Relaxed point defects in HgCd2Se3 (Cc)

Each is one defect in a periodic cell, named by the atoms that it adds and removes. Nearby atoms may have rearranged, and its site needn't be the most stable one. Unless it was free, the lattice is the bulk crystal's, which may come from another functional.

Sn in place of one Se atom (Cd16Hg8Se23Sn, charge -2), loosely relaxed in r2SCAN+rVV10:
48
Lattice="6.2462 -6.4851 -7.0659 6.2462 6.4851 -7.0659 8.7305 -6.4851 7.0616" pbc="T T T"
Hg 11.176 -1.02 -10.517
Se 10.066 -3.338 -9.825
Se 13.748 -1.068 -9.689
Se 10.015 1.184 -9.729
Cd 10.213 -3.297 -7.151
Hg 13.745 -5.427 -7.055
Cd 17.365 -3.297 -7.095
Hg 6.289 -5.341 -7.009
Cd 13.72 -1.029 -7.043
Cd 6.334 3.227 -7.048
Hg 9.997 0.854 -6.895
Sn 8.599 -1.31 -6.428
Se 8.809 -5.379 -6.18
Se 8.804 3.247 -6.193
Se 16.251 -5.466 -6.145
Se 12.63 -3.236 -6.098
Hg 8.739 -1.081 -3.824
Hg 12.349 -7.579 -3.601
Cd 5.054 -3.229 -3.6
Cd 5.088 1.021 -3.64
Cd 8.668 3.241 -3.567
Cd 16.257 -9.692 -3.476
Cd 8.674 -5.362 -3.535
Cd 16.264 -5.425 -3.498
Cd 12.468 -3.187 -3.458
Cd 12.495 1.033 -3.469
Se 14.879 -7.555 -2.782
Se 11.18 -9.773 -2.667
Se 11.193 -5.369 -2.674
Se 3.784 -1.076 -2.693
Se 14.994 -3.267 -2.64
Se 7.472 -3.25 -2.569
Se 7.508 1.083 -2.615
Se 11.245 -1.069 -2.545
Cd 14.795 -7.542 -0.111
Hg 11.117 -5.316 0.003
Cd 7.495 -3.211 0.033
Cd 3.652 -1.072 -0.041
Cd 11.37 -1.067 0.061
Se 13.595 -9.729 0.823
Se 13.651 -5.347 0.793
Se 6.164 -1.082 0.814
Se 9.993 -7.572 0.858
Se 9.978 -3.134 0.936
Se 13.848 -1.092 0.915
Se 6.357 -5.35 0.975
Hg 9.981 -7.569 3.532
Se 8.768 -5.375 4.431

Sn in place of one Se atom (Cd16Hg8Se23Sn), loosely relaxed in r2SCAN+rVV10:
48
Lattice="6.2462 -6.4851 -7.0659 6.2462 6.4851 -7.0659 8.7305 -6.4851 7.0616" pbc="T T T"
Cd 14.963 -3.273 -10.481
Hg 11.257 -0.933 -10.395
Se 10.137 -3.335 -9.779
Se 13.788 -1.082 -9.599
Se 10.031 1.207 -9.54
Hg 13.792 -5.268 -7.155
Cd 10.045 -3.793 -7.184
Cd 13.648 -0.975 -6.971
Cd 6.214 3.361 -7.029
Hg 9.281 1.076 -6.698
Sn 8.613 -1.493 -6.414
Se 16.283 -5.282 -6.17
Se 12.419 -3.205 -6.151
Se 12.208 1.073 -6.18
Se 8.664 -5.672 -6.091
Se 8.673 3.513 -6.063
Hg 9.237 -1.213 -3.856
Hg 12.253 -7.573 -3.721
Cd 5.203 0.999 -3.586
Cd 12.52 1.089 -3.578
Cd 16.349 -9.747 -3.506
Cd 16.37 -5.357 -3.53
Cd 5.123 -3.244 -3.468
Cd 12.518 -3.244 -3.489
Cd 8.716 -5.371 -3.435
Se 14.949 -7.545 -3.017
Se 3.783 -1.064 -2.749
Se 7.67 0.91 -2.703
Se 11.26 -9.743 -2.615
Se 11.249 -5.389 -2.63
Se 15.011 -3.277 -2.606
Se 7.587 -3.17 -2.58
Se 11.458 -1.062 -2.451
Cd 14.693 -7.484 -0.484
Cd 3.872 -1.108 -0.141
Hg 14.862 -11.913 0.028
Cd 11.329 -9.65 0.025
Cd 7.409 -3.388 0.042
Hg 11.228 -5.413 0.053
Cd 11.144 -1.07 0.162
Se 13.807 -5.397 0.826
Se 6.326 -1.052 0.752
Se 13.855 -9.588 0.904
Se 9.942 -7.572 0.904
Se 9.933 -3.284 0.914
Se 13.648 -1.064 1.033
Hg 9.936 -7.556 3.586
Se 8.754 -5.346 4.439

Sn in place of one Se atom (Cd16Hg8Se23Sn, charge +2), relaxed in r2SCAN+rVV10:
48
Lattice="6.2462 -6.4851 -7.0659 6.2462 6.4851 -7.0659 8.7305 -6.4851 7.0616" pbc="T T T"
Hg 11.046 -1.018 -10.66
Cd 14.96 -3.165 -10.585
Se 9.938 -3.296 -9.803
Se 13.617 -1.071 -9.758
Se 9.922 1.136 -9.698
Cd 10.273 -2.746 -7.306
Hg 13.782 -5.376 -7.209
Cd 17.512 -3.339 -7.09
Cd 13.805 -1.04 -7.106
Sn 6.652 -5.544 -7.001
Hg 9.936 1.182 -7.006
Se 12.572 -3.199 -6.196
Se 8.682 -1.047 -6.219
Se 12.49 1.083 -6.235
Se 8.659 3.34 -6.167
Se 16.214 -5.409 -6.15
Hg 9.851 -5.27 -5.67
Cd 4.906 -3.249 -3.622
Hg 8.775 -1.139 -3.564
Cd 12.381 1.075 -3.612
Cd 16.124 -9.742 -3.51
Cd 16.168 -5.436 -3.509
Cd 12.442 -3.257 -3.548
Cd 5.032 1.051 -3.524
Hg 12.34 -7.546 -3.415
Cd 8.672 -5.35 -2.99
Se 3.656 -1.066 -2.781
Se 11.182 -9.768 -2.657
Se 14.909 -7.58 -2.674
Se 11.239 -1.094 -2.668
Se 7.524 1.096 -2.75
Se 14.91 -3.303 -2.638
Se 7.368 -3.165 -2.623
Se 11.23 -5.343 -2.489
Cd 3.994 -1.454 -0.267
Cd 14.92 -7.676 -0.059
Cd 14.89 -3.249 -0.008
Cd 11.121 -1.066 -0.041
Cd 7.434 -3.183 0.054
Hg 11.274 -5.361 0.268
Se 13.791 -9.919 0.802
Se 10.035 -7.631 0.84
Se 13.663 -1.032 0.796
Se 13.811 -5.467 0.9
Se 9.934 -3.208 0.917
Se 6.254 -0.998 0.925
Hg 9.766 -7.612 3.464
Se 8.62 -5.417 4.442

Sn in place of one Se atom (Cd16Hg8Se23Sn, charge -1, atomic moments summing to 0.6 μB), loosely relaxed in r2SCAN+rVV10:
48
Lattice="6.2462 -6.4851 -7.0659 6.2462 6.4851 -7.0659 8.7305 -6.4851 7.0616" pbc="T T T"
Cd 14.941 -3.243 -10.531
Hg 11.204 -0.997 -10.421
Se 10.104 -3.361 -9.815
Se 13.759 -1.07 -9.623
Se 10.017 1.187 -9.625
Cd 10.114 -3.54 -7.175
Hg 13.769 -5.355 -7.15
Cd 17.444 -3.228 -7.057
Hg 6.201 -5.4 -7.014
Cd 13.649 -0.997 -6.982
Cd 6.251 3.309 -7.039
Hg 9.546 1.079 -6.786
Sn 8.651 -1.366 -6.393
Se 16.25 -5.38 -6.155
Se 8.734 -5.507 -6.134
Se 12.524 -3.242 -6.131
Se 12.343 1.097 -6.126
Se 8.709 3.477 -6.107
Hg 9.073 -1.19 -3.8
Hg 12.336 -7.577 -3.657
Cd 5.16 0.999 -3.627
Cd 16.305 -9.732 -3.498
Cd 8.694 -5.377 -3.478
Cd 16.31 -5.4 -3.513
Cd 5.093 -3.26 -3.528
Cd 12.512 -3.243 -3.477
Cd 12.511 1.074 -3.511
Se 14.932 -7.565 -2.869
Se 11.225 -5.392 -2.655
Se 3.801 -1.078 -2.726
Se 7.616 0.977 -2.699
Se 11.223 -9.751 -2.633
Se 15.017 -3.27 -2.623
Se 7.536 -3.216 -2.571
Se 11.403 -1.081 -2.474
Cd 14.792 -7.569 -0.265
Cd 3.805 -1.043 -0.101
Hg 11.196 -5.382 0.027
Cd 7.443 -3.345 0.039
Cd 11.244 -1.079 0.139
Se 13.755 -5.394 0.797
Se 6.276 -1.081 0.786
Se 13.686 -9.689 0.876
Se 9.946 -7.563 0.882
Se 9.953 -3.235 0.92
Se 13.735 -1.078 0.998
Hg 9.975 -7.559 3.557
Se 8.766 -5.368 4.442

Sn in place of one Se atom (Cd16Hg8Se23Sn, charge +1, atomic moments summing to 0.6 μB), loosely relaxed in r2SCAN+rVV10:
48
Lattice="6.2462 -6.4851 -7.0659 6.2462 6.4851 -7.0659 8.7305 -6.4851 7.0616" pbc="T T T"
Cd 15.041 -3.181 -10.578
Hg 11.248 -0.897 -10.468
Se 10.089 -3.275 -9.824
Se 13.77 -1.078 -9.653
Se 10.002 1.193 -9.546
Cd 10.042 -3.867 -7.291
Cd 6.26 3.386 -7.076
Hg 13.758 -5.27 -6.975
Cd 13.705 -0.966 -7.025
Hg 9.354 0.946 -6.763
Se 16.292 -5.3 -6.192
Se 12.362 -3.133 -6.189
Se 12.224 1.069 -6.245
Se 8.687 -5.726 -6.143
Sn 8.79 -1.577 -6.124
Se 8.722 3.415 -6.149
Hg 12.42 -7.581 -3.602
Cd 16.35 -5.328 -3.558
Cd 5.103 1.026 -3.602
Cd 12.51 1.088 -3.637
Cd 8.792 -5.443 -3.511
Cd 5.051 -3.262 -3.507
Cd 12.486 -3.244 -3.531
Hg 8.807 -1.081 -3.317
Se 15.071 -7.559 -2.865
Se 3.791 -1.074 -2.738
Se 11.294 -9.75 -2.627
Se 11.282 -5.403 -2.639
Se 7.525 -3.309 -2.602
Se 14.97 -3.266 -2.648
Se 11.34 -1.055 -2.59
Se 7.547 1.133 -2.623
Cd 14.607 -7.469 -0.37
Cd 3.927 -1.165 -0.13
Hg 14.917 -11.972 -0.036
Cd 11.358 -9.671 0.009
Hg 11.201 -5.423 0.037
Cd 7.427 -3.374 0.06
Cd 11.159 -1.057 0.063
Se 13.799 -5.335 0.828
Se 6.361 -1.066 0.824
Se 13.889 -9.651 0.885
Se 9.97 -7.595 0.89
Se 9.944 -3.254 0.862
Se 13.634 -1.068 0.971
Cd 10.07 -3.311 3.496
Hg 9.965 -7.577 3.57
Se 8.729 -5.383 4.385
